Relaxed crystal structures

YScAl2C2O2 (Cm), no spin, relaxed in r2SCAN:
{"group": "Cm", "cell": {"a": 5.833, "b": 10.107, "c": 10.27, "beta": 100.9}, "sites": [["Y", "2a", 0.0099, 0, 0.0296], ["Y", "4b", 0.9895, 0.3334, 0.9686], ["Sc", "2a", 0.4999, 0, 0.4903], ["Sc", "4b", 0.4951, 0.3328, 0.4903], ["Al", "2a", 0.2252, 0, 0.7032], ["Al", "4b", 0.2391, 0.3379, 0.7029], ["Al", "2a", 0.7484, 0, 0.2774], ["Al", "4b", 0.7641, 0.3279, 0.277], ["C", "2a", 0.1104, 0, 0.3295], ["C", "4b", 0.1172, 0.3329, 0.3535], ["C", "2a", 0.8756, 0, 0.6235], ["C", "4b", 0.8803, 0.3337, 0.6414], ["O", "2a", 0.2647, 0, 0.8829], ["O", "4b", 0.309, 0.3481, 0.8826], ["O", "2a", 0.6702, 0, 0.0978], ["O", "4b", 0.7135, 0.3188, 0.0974]]}

Ti4Al2CO (Pmma), relaxed in r2SCAN:
{"group": "Pmma", "cell": {"a": 13.659, "b": 3.001, "c": 5.189}, "sites": [["Ti", "4i", 0.0877, 0, 0.3291], ["Ti", "4j", 0.0868, 0.5, 0.8341], ["Al", "2e", 0.25, 0, 0.6649], ["Al", "2f", 0.25, 0.5, 0.1672], ["C", "2a", 0, 0, 0], ["O", "2d", 0, 0.5, 0.5]]}

Ti8Al4C3O (P-3m1), relaxed in r2SCAN:
{"group": "P-3m1", "cell": {"a": 3.028, "c": 27.436}, "sites": [["Ti", "2d", "1/3", "2/3", 0.042], ["Ti", "2d", "1/3", "2/3", 0.2091], ["Ti", "2d", "1/3", "2/3", 0.5445], ["Ti", "2d", "1/3", "2/3", 0.7067], ["Al", "2d", "1/3", "2/3", 0.3763], ["Al", "2d", "1/3", "2/3", 0.8746], ["C", "1a", 0, 0, 0], ["C", "2c", 0, 0, 0.2509], ["O", "1b", 0, 0, 0.5]]}

DyAlCO (P63mc), relaxed in r2SCAN:
{"group": "P6_3mc", "cell": {"a": 3.439, "c": 10.438}, "sites": [["Dy", "2b", "1/3", "2/3", 0], ["Al", "2a", 0, 0, 0.2208], ["C", "2b", "1/3", "2/3", 0.6499], ["O", "2a", 0, 0, 0.393]]}

DyAlCO (R-3m), no spin, relaxed in r2SCAN:
{"group": "R-3m", "cell": {"a": 3.457, "c": 30.927}, "sites": [["Dy", "3a", 0, 0, 0], ["Dy", "3b", 0, 0, 0.5], ["Al", "6c", 0, 0, 0.2406], ["C", "6c", 0, 0, 0.1148], ["O", "6c", 0, 0, 0.2993]]}

Ti8Al4C3O (P63/mmc), relaxed in r2SCAN:
{"group": "P6_3/mmc", "cell": {"a": 6.063, "c": 13.625}, "sites": [["Ti", "12k", 0.1677, 0.3354, 0.0851], ["Ti", "4f", "1/3", "2/3", 0.586], ["Al", "6h", 0.8349, 0.6698, 0.25], ["Al", "2c", "1/3", "2/3", 0.25], ["C", "6g", 0.5, 0, 0], ["O", "2a", 0, 0, 0]]}
